Relaxed point defects in Na3AsO3S (R3c)

Each is one defect in a periodic cell, named by the atoms that it adds and removes. Nearby atoms may have rearranged, and its site needn't be the most stable one. Unless it was free, the lattice is the bulk crystal's, which may come from another functional.

As in place of one O atom (As9Na24O23S8, charge +4, atomic moments summing to 0.7 μB), loosely relaxed in r2SCAN:
64
Lattice="0 9.9247 3.9567 8.5951 -4.9624 3.9567 8.5951 4.9624 -3.9567" pbc="T T T"
S 8.542 4.807 -2.976
Na 5.361 4.85 -1.636
S 4.468 2.366 -0.89
S 8.585 9.858 -0.872
S 12.945 2.519 -0.817
As 8.552 4.927 -0.618
O 9.372 6.35 -0.261
O 9.446 3.561 -0.206
O 6.976 4.9 -0.057
Na 11.55 5.1 -0.097
Na 7.337 2.231 0.008
Na 10.963 0.014 0.057
Na 7.015 7.378 0.055
Na 7.326 12.123 0.111
Na 15.96 2.731 0.466
S 4.307 7.471 1.079
S 13.022 7.511 1.149
S 8.486 -0.139 1.172
As 4.379 2.45 1.273
As 8.781 9.808 1.308
As 12.852 2.432 1.351
Na 12.772 10.252 1.612
O 3.622 3.903 1.734
O 10.444 9.832 1.72
O 3.458 1.133 1.843
O 11.924 1.092 1.842
O 5.958 2.399 1.899
Na 1.544 2.64 1.919
O 12.146 3.894 1.865
Na 10.056 7.255 1.916
O 8.021 8.407 1.887
Na 10.246 12.316 1.916
Na 5.623 -0.113 1.989
O 14.427 2.273 1.981
Na 10.009 2.665 1.954
Na 5.873 4.836 2
Na 14.439 4.863 1.984
Na 5.835 10.082 2.017
O 8.032 11.183 1.968
Na 10.554 -2.315 2.08
S 8.565 4.928 3.114
As 4.325 7.476 3.249
As 8.572 0.04 3.331
As 13.056 7.45 3.267
As 15.381 9.981 3.346
Na 2.729 4.96 3.441
O 9.304 1.5 3.821
O 5.214 6.123 3.781
O 2.714 7.369 3.8
Na 7.136 7.684 3.824
O 5.072 8.888 3.817
O 9.463 -1.311 3.885
O 6.988 -0.01 3.949
Na 6.981 2.431 3.938
O 13.835 6.09 3.873
O 11.532 7.685 3.924
O 14.127 8.828 3.935
Na 2.862 9.893 3.9
Na 11.419 0.271 3.992
Na 11.759 4.788 3.956
As 8.743 5.289 5.202
O 10.296 4.927 5.778
Na 9.919 2.477 5.87
O 7.669 3.976 6.106

As in place of one Na atom (As9Na23O24S8, charge +4), loosely relaxed in r2SCAN:
64
Lattice="0 9.9247 3.9567 8.5951 -4.9624 3.9567 8.5951 4.9624 -3.9567" pbc="T T T"
S 8.415 5.082 -3.043
S 13.958 2.324 -0.965
S 4.119 2.513 -0.86
S 8.555 9.953 -0.757
As 8.517 5.096 -0.648
O 9.55 3.787 -0.402
O 6.935 4.846 -0.166
O 9.2 6.536 -0.145
As 15.973 1.857 -0.039
Na 7.285 2.379 -0.004
Na 3.19 5.218 -0.043
Na 11.475 5.321 -0.009
Na 7.018 7.582 0.102
S 4.31 7.515 1.083
S 12.795 7.467 1.095
S 8.617 -0.192 1.21
As 13.296 2.466 1.171
As 4.21 2.542 1.307
As 8.601 9.999 1.413
O 15.006 2.279 1.637
O 12.596 3.921 1.575
O 12.351 1.178 1.676
O 5.843 2.492 1.784
Na 10.174 12.327 1.841
Na 14.131 -0.44 1.935
Na 5.574 0.08 1.853
O 3.371 1.174 1.883
O 3.474 3.97 1.863
Na 5.821 4.952 1.929
O 7.847 11.446 1.915
Na 14.572 5.168 1.961
Na 1.323 7.107 2.007
Na 9.863 7.425 2.018
O 7.773 8.639 1.998
O 10.218 9.985 1.953
Na 5.701 10.19 2.001
Na 10.229 2.478 2.097
Na 1.401 2.874 2.092
S 8.547 5.032 3.242
As 8.378 -0.075 3.323
As 4.315 7.486 3.27
As 12.858 7.457 3.263
O 6.836 0.289 3.834
O 5.187 6.13 3.818
O 13.732 6.118 3.841
O 2.714 7.414 3.844
O 5.047 8.91 3.846
O 13.62 8.896 3.766
Na 6.774 2.572 3.866
O 11.263 7.38 3.85
Na 15.722 7.474 3.904
Na 7.131 7.635 3.931
Na 2.815 9.9 3.939
O 8.574 -1.827 3.998
O 9.604 0.853 3.991
Na 2.971 4.909 3.968
Na 11.286 9.758 3.967
Na 11.685 4.936 4.097
As 8.656 4.837 5.376
Na 5.626 4.832 5.672
O 7.782 3.487 5.859
O 10.229 4.949 5.934
Na 10.262 7.339 5.86
O 7.796 6.279 6.117

As in place of one Na atom (As9Na23O24S8, charge +2), loosely relaxed in r2SCAN:
64
Lattice="0 9.9247 3.9567 8.5951 -4.9624 3.9567 8.5951 4.9624 -3.9567" pbc="T T T"
S 8.544 5.143 -2.979
S 4.217 2.517 -0.866
S 12.921 2.488 -0.917
S 8.565 9.936 -0.803
As 8.533 5.084 -0.667
O 9.451 3.715 -0.297
O 6.929 4.935 -0.176
O 9.264 6.495 -0.118
Na 7.301 2.389 -0.018
Na 3.127 5.249 -0.035
Na 11.495 5.187 -0.008
Na 6.949 7.501 0.033
S 4.305 7.498 1.12
S 12.839 7.478 1.103
S 8.629 -0.137 1.21
As 12.984 2.497 1.241
As 4.253 2.528 1.306
As 8.592 9.967 1.369
O 12.129 1.145 1.819
O 14.625 2.419 1.789
O 5.875 2.48 1.821
O 12.228 3.902 1.823
Na 14.102 -0.207 1.942
O 3.4 1.17 1.879
O 3.505 3.959 1.85
O 7.736 8.611 1.937
O 10.204 9.899 1.913
O 7.86 11.412 1.898
Na 5.503 -0.073 1.966
Na 10.107 2.574 2.038
Na 5.863 4.942 1.955
Na 14.498 4.93 1.979
Na 1.323 7.161 2.005
Na 9.888 7.397 2
Na 5.694 10.157 1.981
Na 10.285 12.289 1.976
Na 1.444 2.799 2.095
S 8.58 4.972 3.163
As 8.459 -0.096 3.333
As 4.307 7.48 3.293
As 12.902 7.457 3.272
O 5.189 6.126 3.837
O 13.764 6.098 3.824
O 11.3 7.395 3.84
O 13.673 8.88 3.808
As 7.453 -2.988 3.859
O 8.875 -1.765 3.95
O 6.883 0.155 3.854
Na 6.809 2.481 3.94
Na 11.688 4.855 3.941
O 2.701 7.395 3.853
Na 15.763 7.543 3.922
Na 7.146 7.641 3.947
O 5.043 8.909 3.852
Na 11.337 9.848 3.939
Na 2.775 9.88 3.947
O 9.553 1.013 3.963
Na 3 4.894 3.968
As 8.672 4.855 5.306
O 7.819 3.502 5.838
Na 5.608 5.089 5.846
O 10.262 4.922 5.853
Na 10.3 7.34 5.856
O 7.866 6.295 5.984

As in place of one Na atom (As9Na23O24S8, charge +3, atomic moments summing to 0.7 μB), loosely relaxed in r2SCAN:
64
Lattice="0 9.9247 3.9567 8.5951 -4.9624 3.9567 8.5951 4.9624 -3.9567" pbc="T T T"
S 8.575 5.056 -2.97
S 13.559 2.449 -0.97
S 4.131 2.533 -0.88
S 8.578 9.946 -0.76
As 8.587 5.046 -0.651
O 9.59 3.728 -0.294
O 6.993 4.826 -0.167
As 15.939 1.86 -0.063
Na 3.166 5.244 -0.062
O 9.258 6.493 -0.124
Na 7.301 2.384 0.002
Na 11.513 5.299 0.003
Na 7.046 7.523 0.079
S 4.342 7.504 1.081
S 12.815 7.497 1.109
S 8.604 -0.145 1.223
As 13.186 2.499 1.214
As 4.208 2.547 1.29
As 8.61 9.987 1.412
O 12.238 1.196 1.711
O 14.855 2.323 1.72
O 12.476 3.943 1.684
O 5.837 2.499 1.781
O 3.465 3.971 1.849
Na 5.56 0.065 1.877
O 3.378 1.173 1.865
Na 5.869 4.943 1.925
O 10.228 9.973 1.95
O 7.85 11.424 1.923
Na 10.251 12.322 1.894
Na 14.145 -0.329 1.961
Na 10.167 2.534 2.019
Na 14.566 5.086 1.982
Na 1.323 7.125 1.991
Na 9.88 7.397 2.011
O 7.791 8.616 1.991
Na 5.706 10.183 1.984
Na 1.39 2.825 2.075
S 8.602 4.95 3.172
As 8.384 -0.093 3.342
As 4.329 7.483 3.262
As 12.883 7.47 3.28
O 6.838 0.287 3.848
O 5.208 6.131 3.813
O 13.755 6.123 3.838
O 2.726 7.395 3.829
O 5.053 8.913 3.834
O 13.646 8.903 3.804
Na 6.772 2.561 3.88
O 11.284 7.385 3.855
Na 15.763 7.516 3.919
Na 2.801 9.89 3.91
O 8.618 -1.817 3.973
O 9.588 0.885 3.982
Na 2.977 4.906 3.956
Na 11.698 4.889 4.003
Na 7.149 7.628 3.96
Na 11.296 9.784 3.978
As 8.651 4.84 5.31
Na 5.633 4.925 5.737
O 7.786 3.491 5.831
O 10.234 4.91 5.868
Na 10.228 7.323 5.854
O 7.82 6.28 5.987

As in place of one Na atom (As9Na23O24S8, charge +1, atomic moments summing to 0.7 μB), loosely relaxed in r2SCAN:
64
Lattice="0 9.9247 3.9567 8.5951 -4.9624 3.9567 8.5951 4.9624 -3.9567" pbc="T T T"
S 8.443 5.364 -3.218
Na 10.226 2.372 -1.856
Na 9.957 7.596 -1.852
S 4.223 2.527 -0.862
S 12.81 2.496 -0.9
S 8.6 9.932 -0.827
As 8.628 4.885 -0.521
O 6.979 4.867 -0.045
Na 3.121 5.217 -0.025
O 9.352 6.342 0.027
Na 7.026 7.366 0.006
Na 7.29 2.344 0.061
O 9.453 3.504 0.101
Na 11.497 5.181 0.061
S 4.302 7.486 1.131
S 12.854 7.51 1.109
S 8.613 -0.075 1.165
As 4.211 2.491 1.311
As 12.976 2.501 1.257
As 8.584 9.974 1.342
O 14.602 2.428 1.787
O 3.354 1.127 1.864
O 12.14 1.143 1.86
O 5.819 2.434 1.858
O 3.447 3.91 1.863
O 12.26 3.921 1.862
O 7.714 8.623 1.899
O 10.185 9.901 1.917
O 7.852 11.423 1.872
Na 5.477 -0.102 2.007
Na 14.23 -0.114 1.972
Na 5.861 4.904 1.978
Na 14.537 4.899 1.997
Na 1.31 7.213 1.986
Na 9.876 7.382 2.016
Na 5.688 10.162 1.969
Na 10.134 2.562 2.084
S 8.605 4.913 3.064
As 8.484 -0.039 3.3
As 4.277 7.484 3.304
As 12.914 7.472 3.275
As 7.506 -2.904 3.638
O 8.97 -1.694 3.828
O 5.151 6.123 3.84
O 13.781 6.116 3.822
O 11.31 7.401 3.838
O 13.672 8.891 3.832
O 6.92 0.204 3.861
O 9.576 1.071 3.939
Na 6.816 2.507 3.93
Na 2.96 4.889 3.948
Na 11.708 4.85 3.923
O 2.67 7.412 3.87
Na 7.129 7.671 3.905
Na 15.791 7.652 3.917
O 5.025 8.911 3.851
Na 2.677 9.873 3.922
Na 11.342 9.875 3.968
As 8.68 4.89 5.198
O 7.94 6.407 5.729
O 7.771 3.593 5.787
O 10.266 4.9 5.771
Na 10.306 7.348 5.847
Na 5.613 5.136 5.871

S in place of one As atom (As17Na54O54S19, charge +1), relaxed in r2SCAN:
144
Lattice="4.2975 7.4436 11.8702 4.2975 -7.4436 11.8702 8.5951 0 -11.8702" pbc="T T T"
S 8.594 0.001 -10.58
S 8.596 0.001 -8.572
O 9.33 -1.195 -8.095
O 7.194 -0.037 -8.093
O 9.265 1.234 -8.095
Na 10.019 -2.31 -5.846
Na 5.883 -0.077 -5.846
Na 9.884 2.388 -5.846
S 8.595 0.001 -4.829
O 9.344 -3.551 -4.034
O 5.145 1.128 -4.034
O 11.297 2.425 -4.034
As 8.595 0.001 -2.641
O 7.736 -1.363 -2.094
O 10.205 -0.062 -2.093
O 7.843 1.427 -2.093
O 12.125 -6.031 -2.043
Na 9.869 -2.595 -1.967
O 1.606 -0.04 -2.043
Na 5.71 0.196 -1.967
Na 10.206 2.402 -1.967
O 12.054 6.074 -2.044
O 11.283 -2.54 -0.105
O 5.051 -1.056 -0.105
O 9.452 3.599 -0.106
Na 11.568 -5.036 -0.019
Na 7.186 -2.288 0.005
Na 2.746 -0.055 -0.018
Na 11.282 -0.075 0.005
Na 7.317 2.365 0.005
Na 11.471 5.094 -0.019
S 8.595 0.001 1.123
As 8.58 -4.968 1.317
As 4.299 2.498 1.317
As 12.906 2.473 1.317
O 10.192 -5.053 1.874
O 7.841 -3.542 1.882
O 3.42 1.144 1.873
O 12.04 1.12 1.882
O 5.903 2.425 1.882
O 12.173 3.911 1.874
Na 10.185 -2.536 1.96
Na 5.604 -0.107 1.959
Na 9.997 2.646 1.959
S 4.246 -2.457 3.102
S 12.898 -2.537 3.102
S 8.642 4.996 3.102
As 8.595 0.001 3.295
O 9.455 -1.362 3.849
O 6.986 -0.062 3.849
O 9.345 1.426 3.849
Na 11.238 -4.954 3.929
Na 2.983 0.189 3.929
Na 11.563 4.767 3.929
Na 7.325 -2.6 3.969
Na 11.482 0.2 3.969
Na 6.978 2.4 3.969
S 8.617 -4.983 5.084
S 4.268 2.473 5.084
S 12.9 2.511 5.084
As 4.276 -2.484 5.272
As 12.907 -2.498 5.272
As 8.602 4.984 5.272
O 12.065 -3.878 5.821
O 3.423 -3.846 5.835
O 14.513 -2.555 5.835
O 5.887 -2.536 5.817
O 3.501 -1.066 5.821
O 12.145 -1.077 5.816
O 7.752 3.614 5.817
O 10.218 4.945 5.821
O 7.849 6.403 5.835
Na 5.562 -5.083 5.947
Na 10.002 -2.274 5.941
Na 5.922 -0.08 5.941
Na 14.514 -0.084 5.947
Na 9.862 2.356 5.941
Na 5.708 5.169 5.947
S 8.595 0 7.052
As 8.594 -4.957 7.259
As 4.303 2.48 7.259
As 12.889 2.478 7.259
O 6.981 -5.011 7.798
O 9.348 -3.53 7.8
O 5.161 1.114 7.8
O 13.742 1.109 7.798
O 11.276 2.418 7.801
O 5.062 3.904 7.798
Na 2.889 -4.782 7.935
Na 11.475 -4.752 7.931
Na 15.591 -2.55 7.935
Na 6.983 -2.542 7.905
Na 3.039 -0.117 7.931
Na 11.603 -0.124 7.905
Na 7.199 2.668 7.906
Na 11.271 4.871 7.931
Na 7.306 7.334 7.935
S 4.296 -2.487 9.036
S 12.899 -2.478 9.035
S 8.589 4.967 9.036
As 8.595 0 9.224
O 7.735 -1.36 9.779
O 10.204 -0.064 9.779
O 7.847 1.425 9.779
Na 5.909 -5.014 9.881
Na 9.87 -2.593 9.896
Na 5.712 0.193 9.896
Na 14.28 0.182 9.881
Na 10.203 2.401 9.896
Na 5.595 4.834 9.882
S 8.597 -4.96 11.018
S 4.298 2.48 11.019
S 12.89 2.484 11.019
As 4.297 -2.481 11.206
As 12.893 -2.48 11.206
As 8.595 4.964 11.207
O 5.142 -3.852 11.762
O 11.286 -2.537 11.766
O 5.052 -1.061 11.766
O 13.658 -1.063 11.762
O 9.447 3.601 11.766
O 6.985 4.918 11.763
Na 7.193 -2.27 11.862
Na 11.263 -0.079 11.863
Na 7.33 2.351 11.863
S 8.595 0.001 13.002
O 7.841 -3.524 13.741
O 12.024 1.11 13.742
O 5.92 2.416 13.742
Na 5.726 -4.738 13.808
Na 14.133 -0.115 13.808
Na 5.926 4.855 13.809
Na 10.219 -2.542 13.857
Na 5.581 -0.134 13.857
Na 9.985 2.678 13.858
As 8.595 0.001 15.17
O 9.462 -1.355 15.73
O 6.987 -0.072 15.73
O 9.336 1.43 15.73
Na 7.338 -2.592 15.84
Na 11.468 0.208 15.84
Na 6.979 2.386 15.84
S 8.595 0.001 18.964
As 8.595 0.001 21.132
